Relaxed structures: Pnma LaAsTe(100) on Fm-3m CaS(100)

2 cells of LaAsTe(100) on 5 of CaS(100), with [010] along [011]; the film is strained by −3.0% and −3.9% in the plane and +3.0% along its normal. The learned potential PET-MAD placed the film on the substrate, for up to three pairs of terminations. DFT then relaxed up to 6 Å on each side of the interface, with the rest of the substrate held and the rest of the film rigid, and the same atoms of each slab alone.

The interface (24 As, 35 Ca, 24 La, 35 S and 24 Te atoms), relaxed in r2SCAN+rVV10:
142
Lattice="4.0193 0 0 0 20.0965 0 0 0 57.6" pbc="T T F"
S 2.013 2.008 7.024
S 2.013 6.027 7.024
S 2.013 10.046 7.024
S 2.013 14.066 7.024
S 2.013 18.085 7.024
Ca 0.003 4.017 7.106
Ca 0.003 8.036 7.106
Ca 0.003 12.055 7.106
Ca 0.003 16.074 7.106
Ca 0.003 20.094 7.106
S 0.001 -0.001 9.899
Ca 2.012 2.009 9.864
S 0.001 4.019 9.899
Ca 2.012 6.028 9.864
S 0.001 8.038 9.899
Ca 2.012 10.048 9.864
S 0.001 12.057 9.899
Ca 2.012 14.067 9.864
S 0.001 16.076 9.899
Ca 2.012 18.086 9.864
Ca 0 0 12.722
S 2.01 2.01 12.722
Ca 0 4.019 12.722
S 2.01 6.029 12.722
Ca 0 8.039 12.722
S 2.01 10.048 12.722
Ca 0 12.058 12.722
S 2.01 14.068 12.722
Ca 0 16.077 12.722
S 2.01 18.087 12.722
S 0 0 15.564
Ca 2.01 2.01 15.564
S 0 4.019 15.564
Ca 2.01 6.029 15.564
S 0 8.039 15.564
Ca 2.01 10.048 15.564
S 0 12.058 15.564
Ca 2.01 14.068 15.564
S 0 16.077 15.564
Ca 2.01 18.087 15.564
Ca 0 0 18.406
S 2.01 2.01 18.406
Ca 0 4.019 18.406
S 2.01 6.029 18.406
Ca 0 8.039 18.406
S 2.01 10.048 18.406
Ca 0 12.058 18.406
S 2.01 14.068 18.406
Ca 0 16.077 18.406
S 2.01 18.087 18.406
S 0.002 12.069 21.106
Ca 2.011 2.017 21.228
Ca 2.011 9.99 21.209
Ca 2.011 14.114 21.214
S 0.001 4.045 21.272
Ca 2.011 6.088 21.305
S 0.002 8.068 21.306
S 0.002 16.042 21.311
Ca 2.011 18.054 21.28
S 0.001 20.088 21.272
Ca 0.004 12.057 23.694
S 2.011 2.042 24.026
Ca 0.003 4.214 24.073
S 2.013 10.186 24.055
S 2.012 17.969 24.081
Ca 0.003 19.899 24.11
S 2.012 6.134 24.159
S 2.013 13.939 24.159
Ca 0.003 16.029 24.316
Ca 0.003 8.139 24.465
La 2.017 11.967 26.605
La 2.018 1.941 26.817
Te 0.008 9.763 27.548
Te 0.009 19.767 27.479
As 0.008 14.001 27.841
As 0.009 3.961 27.946
Te 2.019 7.032 29.188
Te 2.02 17.04 29.174
As 2.019 13.176 29.306
As 2.02 3.15 29.474
La 2.019 9.992 30.256
La 2.019 19.996 30.255
La 0.01 5.261 30.776
La 0.01 15.252 30.751
Te 0.01 2.022 31.695
Te 0.009 12.076 31.714
As 0.009 8.169 31.836
As 0.009 18.189 31.834
As 2.019 8.977 33.238
As 2.019 19.026 33.238
Te 2.02 5.116 33.273
Te 2.02 15.164 33.273
La 2.02 2.036 34.33
La 2.02 12.084 34.33
La 0.008 7.056 34.812
La 0.008 17.105 34.812
Te 0.011 0.094 35.867
As 0.011 3.953 35.907
Te 0.011 10.142 35.867
As 0.011 14.002 35.907
As 2.022 3.168 37.312
Te 2.02 7.031 37.34
As 2.022 13.217 37.312
Te 2.02 17.079 37.34
La 2.022 0.062 38.399
La 2.022 10.111 38.399
La 0.013 5.09 38.878
La 0.013 15.138 38.878
Te 0.011 2.005 39.935
Te 0.011 12.053 39.935
As 0.012 8.192 39.968
As 0.012 18.24 39.968
Te 2.02 5.116 41.41
As 2.019 8.977 41.374
Te 2.02 15.164 41.41
As 2.019 19.026 41.374
La 2.02 2.036 42.466
La 2.02 12.084 42.466
La 0.008 7.056 42.948
La 0.008 17.105 42.948
Te 0.011 0.094 44.003
As 0.011 3.953 44.042
Te 0.011 10.142 44.003
As 0.011 14.002 44.042
As 2.018 3.121 45.409
As 2.018 13.169 45.409
Te 2.02 7.014 45.526
Te 2.02 17.062 45.526
La 2.026 0.148 46.52
La 2.026 10.197 46.52
La 0.01 4.965 46.983
La 0.01 15.014 46.983
Te 0.016 1.989 48.034
As 0.009 8.167 48.021
Te 0.016 12.038 48.034
As 0.009 18.215 48.021
As 2.019 8.975 49.441
As 2.019 19.023 49.441
Te 2.018 4.849 49.725
Te 2.018 14.897 49.725
La 0.008 6.991 50.576
La 0.008 17.039 50.576

The strained slab of Pnma LaAsTe(100) alone (24 As, 24 La and 24 Te atoms), relaxed in r2SCAN+rVV10:
72
Lattice="4.0193 0 0 0 20.0965 0 0 0 38.4" pbc="T T F"
La 2.023 1.981 7.23
La 2.023 12.029 7.23
Te 0.014 9.908 8.15
Te 0.013 19.956 8.15
As 0.014 4.014 8.402
As 0.014 14.062 8.402
Te 2.023 7.054 9.784
Te 2.023 17.102 9.785
As 2.023 3.166 9.852
As 2.023 13.214 9.852
La 2.023 10.015 10.848
La 2.023 20.064 10.848
La 0.014 5.241 11.323
La 0.014 15.289 11.323
Te 0.013 2.059 12.269
Te 0.013 12.107 12.269
As 0.013 8.171 12.393
As 0.013 18.22 12.393
Te 2.024 5.134 13.834
As 2.023 8.995 13.799
Te 2.024 15.182 13.834
As 2.023 19.044 13.799
La 2.023 2.054 14.891
La 2.023 12.102 14.891
La 0.012 7.074 15.373
La 0.012 17.123 15.373
Te 0.015 0.112 16.428
Te 0.015 10.161 16.428
As 0.015 3.971 16.467
As 0.015 14.02 16.467
As 2.026 3.187 17.872
Te 2.024 7.049 17.9
As 2.026 13.235 17.872
Te 2.024 17.097 17.9
La 2.026 0.081 18.96
La 2.026 10.129 18.96
La 0.017 5.108 19.439
La 0.017 15.157 19.439
Te 0.014 2.023 20.496
As 0.015 8.21 20.529
Te 0.014 12.071 20.496
As 0.015 18.259 20.529
As 2.023 8.995 21.935
As 2.023 19.044 21.935
Te 2.024 5.134 21.97
Te 2.024 15.182 21.97
La 2.023 2.054 23.027
La 2.023 12.102 23.027
La 0.012 7.074 23.509
La 0.012 17.123 23.509
Te 0.015 0.112 24.564
As 0.015 3.971 24.603
Te 0.015 10.161 24.564
As 0.015 14.02 24.603
As 2.021 3.139 25.97
As 2.021 13.187 25.97
Te 2.024 7.032 26.087
Te 2.024 17.08 26.087
La 2.03 0.167 27.081
La 2.03 10.215 27.081
La 0.014 4.984 27.544
La 0.014 15.032 27.544
Te 0.019 2.008 28.595
As 0.013 8.185 28.582
Te 0.019 12.056 28.595
As 0.013 18.233 28.582
As 2.023 8.993 30.002
As 2.023 19.041 30.002
Te 2.022 4.867 30.286
Te 2.022 14.916 30.286
La 0.011 7.009 31.137
La 0.011 17.058 31.137
